Relaxed structures: Pm-3m RbAu(110) on I-42d CuInSe2(110)

2 cells of RbAu(110) on 1 of CuInSe2(110), with [1-1-1] along [1-11]; the film is strained by +1.5% and +1.1% in the plane and −0.5% along its normal. The learned potential PET-MAD placed the film on the substrate, for up to three pairs of terminations. DFT then relaxed up to 6 Å on each side of the interface, with the rest of the substrate held and the rest of the film rigid, and the same atoms of each slab alone.

The interface (16 Au, 11 Cu, 11 In, 16 Rb and 22 Se atoms), relaxed in r2SCAN+rVV10:
76
Lattice="7.1032 0 0 -2.3901 6.689 0 0 0 56" pbc="T T F"
Se 2.552 0.927 6.507
Se 4.715 4.078 6.674
Cu 2.667 3.074 7.396
In -1.908 6.515 7.379
Cu 3.309 0.126 8.616
Se 1.193 4.343 8.72
In 5.916 3.265 8.821
Se 5.732 0.689 8.952
Se 2.285 0.762 10.72
In 2.359 3.377 10.843
Cu 4.705 6.684 10.827
Se 4.801 4.273 10.978
Se 5.988 0.937 12.768
In 3.552 0 12.892
Cu -1.195 3.345 12.892
Se 1.099 4.08 13.015
Se 4.65 4.08 14.814
In 0 0 14.937
Cu 2.357 3.345 14.937
Se 2.436 0.937 15.061
Se 1.241 4.282 16.86
Cu 3.552 0 16.983
In -1.195 3.345 16.983
Se 5.845 0.735 17.107
Se 2.294 0.735 18.905
Cu 0 0 19.029
In 2.357 3.345 19.029
Se 4.793 4.282 19.152
Se 5.988 0.937 20.951
In 3.552 0 21.074
Cu -1.195 3.345 21.074
Se 1.099 4.08 21.198
Se 4.615 4.055 22.951
In -2.374 6.648 23.075
Se 2.421 0.934 23.232
Cu 2.302 3.361 23.2
In -1.175 3.331 25.082
Se 5.755 0.71 25.175
Se 1.263 4.219 25.209
Cu 1.018 6.601 25.174
Cu -1.986 6.462 26.44
Se 2.395 0.724 27.157
Se 4.712 4.227 27.182
In 2.176 3.305 27.595
Rb 5.3 1.2 28.665
Rb -0.708 5.502 29.668
Au 2.593 4.854 29.896
Au 0.863 2.604 29.951
Au 1.729 6.198 32.171
Au -0.622 2.933 32.256
Rb 3.021 2.814 32.48
Rb -2.029 6.389 32.596
Au 1.672 1.277 35.242
Rb 5.223 1.277 35.242
Rb 0.477 4.621 35.242
Au 4.028 4.621 35.242
Au -0.702 2.949 38.089
Rb 2.85 2.949 38.089
Rb -1.897 6.293 38.089
Au 1.655 6.293 38.089
Au 1.672 1.277 40.937
Rb 5.223 1.277 40.937
Rb 0.477 4.621 40.937
Au 4.028 4.621 40.937
Au -0.702 2.949 43.785
Rb 2.85 2.949 43.785
Rb -1.897 6.293 43.785
Au 1.655 6.293 43.785
Rb 5.223 1.272 46.577
Rb 0.477 4.617 46.577
Au 1.671 1.274 46.653
Au 4.027 4.619 46.653
Au -0.708 2.949 49.309
Au 1.648 6.293 49.309
Rb 2.848 2.944 49.485
Rb -1.899 6.289 49.485

The strained slab of Pm-3m RbAu(110) alone (16 Au and 16 Rb atoms), relaxed in r2SCAN+rVV10:
32
Lattice="7.1032 0 0 -2.3901 6.689 0 0 0 33.6" pbc="T T F"
Rb -0.247 5.137 6.742
Rb 5.086 1.38 7.107
Au 1.445 2.044 7.32
Au 3.239 4.587 7.319
Au -0.282 3.173 9.598
Au 1.594 5.835 9.595
Rb -1.965 6.353 9.858
Rb 3.181 2.727 10.06
Au 1.751 1.237 12.718
Rb 5.302 1.237 12.718
Rb 0.556 4.581 12.718
Au 4.107 4.581 12.718
Au -0.623 2.909 15.566
Rb 2.929 2.909 15.566
Rb -1.818 6.253 15.566
Au 1.734 6.253 15.566
Au 1.751 1.237 18.413
Rb 5.302 1.237 18.413
Rb 0.556 4.581 18.413
Au 4.107 4.581 18.413
Au -0.623 2.909 21.261
Rb 2.929 2.909 21.261
Rb -1.818 6.253 21.261
Au 1.734 6.253 21.261
Au 1.75 1.234 24.129
Rb 5.302 1.232 24.053
Rb 0.556 4.577 24.053
Au 4.106 4.579 24.129
Au -0.629 2.909 26.785
Au 1.727 6.253 26.785
Rb 2.927 2.904 26.961
Rb -1.82 6.249 26.961
